Relaxed structures from a DFT study of Mn at the coincidence interface of Rh(111) with Ta-terminated WC-type TaN(0001)

They can include metastable forms and reference structures, such as a clean host or a free molecule. Learned potentials proposed many of the starting structures, and made any amorphous part.

A slab (MnN39Rh96Ta52, net moment 4.5 μB), relaxed in r2SCAN with the first 42 atoms held:
188
Lattice="10.7495 0 0 -5.3747 9.3093 0 0 0 34.85" pbc="T T F"
N 0.803 2.876 13.643
N 3.677 3.555 13.647
N -1.272 5.027 13.647
N 1.627 5.719 13.626
N 4.501 6.427 13.643
N -0.423 7.855 13.643
N 2.477 8.576 13.647
N 10.725 0.002 13.669
N 2.876 0.699 13.669
N 5.783 1.403 13.678
N 8.663 2.167 13.678
N 6.561 4.279 13.678
N -3.345 7.148 13.669
Ta 4.581 0.181 15.133
Ta 7.5 0.917 15.143
Ta -0.427 1.738 15.133
Ta 2.408 2.373 15.134
Ta 5.281 3.034 15.143
Ta 8.224 3.897 15.143
Ta 0.376 4.587 15.11
Ta 3.234 5.202 15.11
Ta 6.103 5.931 15.133
Ta -1.661 6.716 15.134
Ta 1.272 7.369 15.11
Ta 4.135 8.069 15.134
Ta -3.747 8.822 15.115
Rh 1.627 5.719 17.247
Rh 1.612 1.021 17.314
Rh 0.365 3.272 17.317
Rh 3.107 3.513 17.302
Rh -1.023 5.542 17.302
Rh 4.377 5.85 17.317
Rh 0.139 8.036 17.317
Rh -2.434 8.082 17.314
Rh 2.798 8.104 17.302
Rh 5.704 8.055 17.314
Rh 9.627 0.943 17.37
Rh 4.24 1.18 17.37
Rh 7.139 5.726 17.37
Rh 6.875 1.106 17.512
Rh 8.373 3.261 17.512
Rh 5.757 3.482 17.512
Mn 5.358 9.306 4.348
Ta 4.534 0.23 6.502
Ta 7.436 0.94 6.492
Ta -0.449 1.682 6.513
Ta 2.439 2.362 6.49
Ta 5.348 3.092 6.501
Ta 8.235 3.82 6.503
Ta 0.381 4.529 6.5
Ta 3.276 5.231 6.498
Ta 6.17 5.979 6.491
Ta -1.675 6.676 6.502
Ta 1.213 7.384 6.5
Ta 4.094 8.091 6.511
Ta -3.726 8.817 6.514
N 2.881 0.712 7.971
N 5.766 1.423 7.962
N 8.643 2.148 7.972
N 0.806 2.864 7.969
N 3.694 3.566 7.958
N 6.586 4.289 7.962
N -1.271 5.007 7.968
N 1.625 5.716 7.964
N 4.521 6.421 7.968
N -3.33 7.142 7.972
N -0.437 7.867 7.967
N 2.444 8.585 7.969
N 5.349 9.3 7.967
Ta 4.524 0.229 9.37
Ta 7.416 0.947 9.37
Ta -0.44 1.663 9.371
Ta 2.456 2.376 9.366
Ta 5.348 3.092 9.368
Ta 8.239 3.812 9.372
Ta 0.386 4.526 9.366
Ta 3.281 5.239 9.363
Ta 6.173 5.957 9.368
Ta -1.682 6.675 9.37
Ta 1.215 7.391 9.366
Ta 4.109 8.107 9.368
Ta -3.747 8.823 9.371
N 2.871 0.704 10.81
N 5.766 1.421 10.811
N 8.655 2.143 10.812
N 0.801 2.855 10.805
N 3.695 3.564 10.803
N 6.584 4.286 10.811
N -1.273 5.005 10.806
N 1.627 5.719 10.797
N 4.521 6.435 10.804
N -3.337 7.151 10.811
N -0.44 7.868 10.806
N 2.458 8.588 10.805
N 5.349 9.303 10.809
Ta -0.439 1.67 12.25
Ta 2.456 2.373 12.246
Ta 0.384 4.53 12.236
Ta 3.279 5.237 12.235
Ta 6.167 5.955 12.25
Ta -1.685 6.675 12.247
Ta 1.219 7.391 12.236
Ta 4.111 8.11 12.246
Ta 4.528 0.224 12.25
Ta 7.423 0.948 12.255
Ta 5.347 3.086 12.255
Ta 8.236 3.815 12.256
Ta -3.747 8.822 12.25
Rh 0.275 0.276 19.592
Rh 2.965 0.301 19.591
Rh 5.602 0.265 19.64
Rh 8.289 0.277 19.634
Rh -1.012 2.579 19.64
Rh 1.667 2.635 19.6
Rh 4.333 2.67 19.633
Rh -2.365 4.899 19.634
Rh 0.314 4.919 19.601
Rh 2.975 4.981 19.601
Rh 5.666 5.004 19.64
Rh -1.063 7.225 19.6
Rh -3.733 7.269 19.591
Rh 1.591 7.256 19.601
Rh 4.276 7.296 19.6
Rh 7.002 2.615 19.703
Rh 0.301 1.825 21.802
Rh 2.977 1.842 21.802
Rh 5.646 1.841 21.829
Rh 8.348 1.828 21.829
Rh -1.043 4.146 21.812
Rh 1.642 4.163 21.799
Rh 4.323 4.191 21.811
Rh 7.009 4.175 21.83
Rh -2.405 6.486 21.803
Rh 0.273 6.482 21.799
Rh 2.965 6.508 21.798
Rh 5.66 6.517 21.802
Rh -3.748 8.821 21.791
Rh -1.082 8.812 21.802
Rh 1.6 8.816 21.811
Rh 4.307 8.825 21.802
Rh 1.631 1.062 24.012
Rh 4.31 1.056 24.011
Rh 7 1.059 24.012
Rh 9.698 1.061 24.01
Rh 0.292 3.39 24.006
Rh 2.973 3.392 24.004
Rh 5.656 3.394 24.013
Rh 8.351 3.39 24.013
Rh -1.059 5.715 24.005
Rh 1.627 5.717 23.997
Rh 4.311 5.725 24.007
Rh 6.999 5.725 24.01
Rh -2.406 8.042 24.012
Rh 0.279 8.038 24.007
Rh 2.968 8.046 24.005
Rh 5.658 8.049 24.011
Rh 0.283 0.287 26.193
Rh 2.968 0.285 26.194
Rh 5.655 0.285 26.187
Rh 8.345 0.287 26.186
Rh -1.06 2.614 26.187
Rh 1.628 2.613 26.189
Rh 4.311 2.612 26.186
Rh 7 2.614 26.187
Rh -2.407 4.943 26.186
Rh 0.282 4.94 26.186
Rh 2.968 4.942 26.186
Rh 5.655 4.943 26.187
Rh -3.752 7.27 26.194
Rh -1.065 7.267 26.189
Rh 1.623 7.268 26.186
Rh 4.311 7.272 26.189
Rh 0.286 1.84 28.344
Rh 2.975 1.837 28.345
Rh 5.66 1.836 28.341
Rh 8.348 1.839 28.341
Rh -1.059 4.165 28.341
Rh 1.631 4.165 28.34
Rh 4.317 4.166 28.341
Rh 7.002 4.165 28.341
Rh -2.405 6.491 28.345
Rh 0.284 6.491 28.34
Rh 2.971 6.494 28.34
Rh 5.657 6.493 28.344
Rh -3.747 8.82 28.348
Rh -1.058 8.817 28.344
Rh 1.628 8.819 28.34
Rh 4.315 8.822 28.345
